Relaxed surfaces of HfTi2PdS6 (Cm)

Miller indices refer to the conventional cell with roughly a = 6.1 Å, b = 10.5 Å, c = 6.1 Å, beta = 90.0°. A slab's termination, or an adsorbate's site, needn't be the most stable one. Unless it was free, the lattice is the bulk crystal's, which may come from another functional.

A (001) slab (3 Hf, 3 Pd, 18 S and 6 Ti atoms), relaxed in r2SCAN with the first 10 atoms held:
30
Lattice="6.1561 0 0 3.06 5.3418 0 0 0 30.6724" pbc="T T F"
Pd 4.123 3.508 13.533
S 2.205 0.044 14.307
S 5.215 1.624 14.326
S 8.082 3.45 14.307
Ti 3.107 1.671 15.682
Ti 6.222 3.476 15.682
Hf 3.105 5.265 15.782
S 1.107 1.765 17.14
S 4.182 3.407 17.101
S 7.134 5.258 17.14
Pd 4.099 3.55 7.716
S 2.187 0.117 8.24
S 8.028 3.502 8.24
S 5.207 1.638 8.263
Ti 3.076 1.695 9.672
Ti 6.217 3.515 9.672
Hf 3.074 5.317 9.764
S 1.086 1.808 11.103
S 4.159 3.446 11.07
S 7.108 5.298 11.103
Pd 4.148 3.465 19.55
S 2.224 0.003 20.359
S 5.238 1.583 20.371
S 8.108 3.414 20.359
Ti 3.144 1.663 21.745
Ti 6.211 3.44 21.745
Hf 3.136 5.211 21.852
S 1.128 1.735 23.184
S 4.205 3.367 23.152
S 7.15 5.225 23.184

A (010) slab (3 Hf, 3 Pd, 18 S and 6 Ti atoms), relaxed in r2SCAN:
30
Lattice="6.0329 0 0 0.0478 6.174 0 0 0 29.5113" pbc="T T F"
S 5.036 1.276 7.269
S 1.286 4.902 7.502
Ti 0.04 3.138 8.085
Hf 0.031 0.023 9.266
Pd 3.874 1.927 9.294
S 4.59 4.222 9.479
S 1.466 2.103 9.583
S 4.59 0.973 11.298
Ti 6.014 3.114 11.331
S 1.398 5.129 11.259
S 4.566 4.062 12.823
Ti 5.921 0.01 12.897
S 1.387 2.013 12.938
S 4.587 1.107 14.756
Hf 6.031 3.087 14.756
Pd 3.806 5.099 14.756
S 1.33 5.22 14.756
Ti 5.921 0.01 16.614
S 1.387 2.013 16.573
S 4.566 4.062 16.689
S 4.59 0.973 18.213
Ti 6.014 3.114 18.18
S 1.398 5.129 18.253
S 1.466 2.103 19.928
S 4.59 4.222 20.032
Hf 0.031 0.023 20.245
Pd 3.874 1.927 20.217
Ti 0.04 3.138 21.426
S 1.286 4.902 22.009
S 5.036 1.276 22.243

A (001) slab (6 Hf, 6 Pd, 36 S and 12 Ti atoms), relaxed in r2SCAN with the first 28 atoms held:
60
Lattice="6.1561 0 0 0.0362 10.6835 0 0 0 33.0983" pbc="T T F"
Pd 2.034 3.508 13.533
Pd 5.13 8.85 13.533
S 3.951 0.044 14.307
S 0.941 1.624 14.326
S 4.23 3.45 14.307
S 0.891 5.386 14.307
S 4.037 6.966 14.326
S 1.17 8.792 14.307
Ti 3.049 1.671 15.682
Ti 6.091 3.476 15.682
Ti 6.145 7.013 15.682
Ti 3.031 8.818 15.682
Hf 3.051 5.265 15.782
Hf 6.148 10.606 15.782
S 5.049 1.765 17.14
S 1.975 3.407 17.101
S 5.178 5.258 17.14
S 1.989 7.107 17.14
S 5.071 8.748 17.101
S 2.118 10.6 17.14
Pd 2.01 3.468 19.566
Pd 5.106 8.81 19.566
S 3.928 0.003 20.339
S 4.207 3.41 20.339
S 0.868 5.345 20.339
S 1.147 8.752 20.339
S 0.918 1.583 20.359
S 4.014 6.925 20.359
Pd 5.136 8.889 7.672
S 3.965 0.134 8.227
S 1.223 8.822 8.188
S 1.034 1.846 8.304
S 0.962 5.28 8.314
S 4.057 6.955 8.26
S 4.099 3.492 8.353
Hf 0.001 0.019 9.635
Ti 6.149 7.061 9.602
Ti 3.09 1.704 9.732
Ti 6.079 3.538 9.691
Ti 3.048 8.854 9.66
Hf 3.053 5.293 9.805
S 5.111 8.816 11.032
S 5.089 1.773 11.102
S 1.974 3.44 11.11
S 5.21 5.332 11.105
S 1.99 7.182 11.08
S 2.111 10.625 11.074
Ti 3.005 1.661 21.722
Ti 6.124 3.423 21.746
Hf 3.015 5.191 21.706
Ti 3.024 8.801 21.734
Ti 6.111 7.008 21.761
Hf 6.105 10.547 21.836
S 5.035 8.711 23.146
S 5.026 1.729 23.171
S 1.942 3.332 23.182
S 5.213 5.216 23.203
S 1.942 7.112 23.208
S 2.091 10.568 23.172
Pd 3.036 5.232 24.283

A (101) slab (5 Hf, 5 Pd, 30 S and 10 Ti atoms), relaxed in r2SCAN with the first 10 atoms held:
50
Lattice="8.5989 0 0 0 10.6523 0 0 0 24.3089" pbc="T T F"
S 6.704 1.93 11.832
S 6.704 8.723 11.832
S 6.616 5.326 11.945
Pd 5.412 0 12.018
Ti 8.35 3.526 12.142
Ti 8.35 7.126 12.142
Hf 8.436 0 12.197
S 1.546 1.843 12.419
S 1.546 8.809 12.419
S 1.432 5.326 12.477
S 2.695 1.966 7.533
S 2.695 8.686 7.533
S 2.767 5.326 7.62
Pd 1.456 0 7.844
S 5.89 5.326 8.036
Hf 4.343 0 8.126
S 5.965 1.838 8.087
S 5.965 8.814 8.087
Ti 4.379 3.515 8.284
Ti 4.379 7.137 8.284
S 0.299 3.403 9.612
S 0.299 7.249 9.612
S 0.223 0 9.75
Pd 7.585 5.326 9.818
Ti 1.911 1.812 9.998
Hf 1.951 5.326 9.97
Ti 1.911 8.841 9.998
S 3.623 0 10.423
S 3.709 3.496 10.479
S 3.709 7.156 10.479
S 4.499 3.393 13.954
S 4.499 7.259 13.954
S 4.44 0 14.124
Pd 3.122 5.326 14.266
Ti 6.245 1.783 14.363
Hf 6.257 5.326 14.403
Ti 6.245 8.87 14.363
S 7.987 3.492 14.568
S 7.987 7.161 14.568
S 7.929 0 14.658
Pd 1.264 0 15.986
Ti 4.007 3.54 16.243
Ti 4.007 7.112 16.243
Hf 4.066 0 16.444
S 2.475 5.326 16.562
S 2.46 1.897 16.749
S 5.819 1.861 16.721
S 2.46 8.756 16.749
S 5.819 8.791 16.721
S 5.685 5.326 16.807

A (100) slab (4 Hf, 4 Pd, 24 S and 8 Ti atoms), relaxed in r2SCAN with the first 13 atoms held:
40
Lattice="6.0329 0 0 0 10.6523 0 0 0 26.465" pbc="T T F"
Ti 0.022 1.8 11.683
Hf 0.122 5.326 11.659
Ti 0.022 8.853 11.683
S 4.687 3.397 12.649
S 4.687 7.256 12.649
S 4.707 0 12.791
S 1.495 1.843 13.674
Pd 3.921 5.326 13.706
S 1.495 8.809 13.674
S 1.457 5.326 13.796
Hf 0.146 0 14.746
Ti 0.046 3.526 14.77
Ti 0.046 7.126 14.77
S 1.471 1.821 7.494
S 1.395 5.326 7.476
S 1.471 8.831 7.494
Hf 0.342 0 8.709
Ti 0.544 3.506 8.736
Ti 0.544 7.146 8.736
S 4.852 1.949 9.495
S 4.925 5.326 9.496
S 4.852 8.704 9.495
Pd 2.469 5.326 9.612
Pd 4.022 0 10.601
S 1.553 0 10.788
S 1.657 3.404 10.797
S 1.657 7.249 10.797
S 4.626 1.935 15.744
S 4.626 8.717 15.744
S 4.681 5.326 15.907
S 1.511 3.472 16.688
S 1.511 7.18 16.688
S 1.491 0 16.891
Pd 3.961 0 16.917
Ti 5.952 1.812 17.693
Ti 5.952 8.84 17.693
Hf 0.108 5.326 17.763
S 5.135 0 18.999
S 5.304 3.462 19.135
S 5.304 7.19 19.135

A (010) slab with F added as an adsorbate (1 F, 2 Hf, 2 Pd, 12 S and 4 Ti atoms, net moment 0.8 μB), relaxed in r2SCAN with the first 10 atoms held:
21
Lattice="6.0329 0 0 0.0478 6.174 0 0 0 24.1852" pbc="T T F"
S 4.981 1.284 6.024
S 1.235 4.895 6.237
Ti 6.028 3.139 6.859
Hf 6.025 0.023 7.988
Pd 3.833 1.911 8.049
S 1.432 2.096 8.328
S 4.562 4.223 8.261
S 1.413 5.128 9.964
S 4.581 0.989 10.055
Ti 6.013 3.08 10.151
S 4.592 4.114 11.611
Ti 6.054 6.169 11.591
S 1.401 2.024 11.655
S 4.522 1.2 13.477
S 1.378 5.308 13.469
Hf 0.087 3.194 13.633
Pd 3.796 5.148 13.582
Ti 5.771 0.242 15.162
S 1.422 1.895 15.176
S 4.86 4.233 15.483
F 5.051 0.783 16.676
